Relaxed point defects in NiRh3O8 (P2)

Each is one defect in a periodic cell, named by the atoms that it adds and removes. Nearby atoms may have rearranged, and its site needn't be the most stable one. Unless it was free, the lattice is the bulk crystal's, which may come from another functional.

One O vacancy (Ni8O63Rh24, net moment 21.4 μB), relaxed in r2SCAN:
95
Lattice="8.5965 -5.5148 0.0479 -8.5965 -5.5148 -0.0479 8.5978 0 -10.0213" pbc="T T T"
Rh 6.463 -7.48 -10.031
Rh 10.802 -7.412 -9.986
Ni 4.319 -4.709 -10.028
Ni 8.6 -4.703 -10.016
Ni 12.919 -4.694 -9.984
O 1.021 -6.042 -9.254
O 5.402 -8.878 -9.156
O 5.351 -6.12 -9.192
O 9.616 -6.118 -9.182
O 13.953 -6.094 -9.141
O 5.386 -3.377 -9.14
O 9.689 -3.36 -9.137
O 7.645 -10.351 -8.387
O 7.577 -7.697 -8.408
O 3.187 -7.635 -8.396
O 3.244 -4.918 -8.415
O 7.56 -4.912 -8.388
O 11.865 -4.899 -8.364
O 7.5 -2.12 -8.373
O 11.811 -7.634 -8.334
Rh 6.466 -9.079 -7.516
Rh 0.023 -6.261 -7.548
Rh 4.313 -6.274 -7.529
Rh 8.612 -6.269 -7.491
Rh 12.918 -6.258 -7.468
Rh 2.211 -3.57 -7.519
Rh 6.467 -3.574 -7.507
Rh 10.754 -3.569 -7.487
O 1.126 -7.635 -6.681
O 5.438 -7.64 -6.67
O 1.075 -4.89 -6.651
O 5.437 -2.115 -6.657
O 5.364 -10.406 -6.631
O 9.724 -7.636 -6.645
O 5.356 -4.902 -6.639
O 9.645 -4.894 -6.601
O 3.228 -8.876 -5.889
O 7.529 -8.878 -5.865
O -0.999 -6.101 -5.872
O 7.529 -3.363 -5.86
O 3.241 -3.314 -5.896
O 3.29 -6.1 -5.845
O 7.579 -6.102 -5.827
O 11.88 -6.087 -5.802
Ni 4.302 -10.212 -5.003
Rh 2.161 -7.47 -5.012
Rh 6.457 -7.477 -4.996
Ni 0.023 -4.7 -5.029
Ni 4.313 -4.705 -5.01
Ni 8.602 -4.697 -4.982
Rh 2.151 -1.937 -5.021
Rh 6.463 -1.946 -4.993
O -3.271 -6.101 -4.211
O 1.042 -6.105 -4.179
O 5.333 -6.118 -4.155
O 1.11 -3.37 -4.158
O 1.093 -8.879 -4.149
O 5.39 -8.891 -4.132
O 9.62 -6.099 -4.141
O 5.387 -3.364 -4.136
O 3.246 -10.421 -3.37
O -1.103 -7.646 -3.376
O -1.03 -4.912 -3.411
O 3.268 -4.91 -3.375
O 7.544 -4.916 -3.376
O 3.189 -2.13 -3.356
O 3.186 -7.663 -3.341
O 7.488 -7.669 -3.342
Rh 2.127 -9.096 -2.483
Rh -4.297 -6.275 -2.537
Rh 0.009 -6.275 -2.507
Rh 4.307 -6.291 -2.49
Rh 8.584 -6.292 -2.485
Rh -2.149 -3.595 -2.531
Rh 2.16 -3.582 -2.499
Rh 6.446 -3.583 -2.489
O -3.187 -7.656 -1.669
O 1.11 -2.137 -1.652
O 0.998 -10.432 -1.624
O 5.36 -7.704 -1.606
O 1.113 -7.646 -1.599
O -3.256 -4.912 -1.648
O 1.045 -4.904 -1.619
O 5.356 -4.921 -1.599
O -1.08 -8.912 -0.877
O 7.51 -6.174 -0.857
O -5.311 -6.115 -0.861
O -1.098 -3.39 -0.876
O -1.024 -6.11 -0.843
O 3.293 -6.073 -0.814
O 3.209 -3.368 -0.845
O 3.069 -8.954 -0.743
Ni -0.116 -10.303 -0.054
Rh -2.168 -1.984 -0.012
Rh 2.143 -1.942 0.008
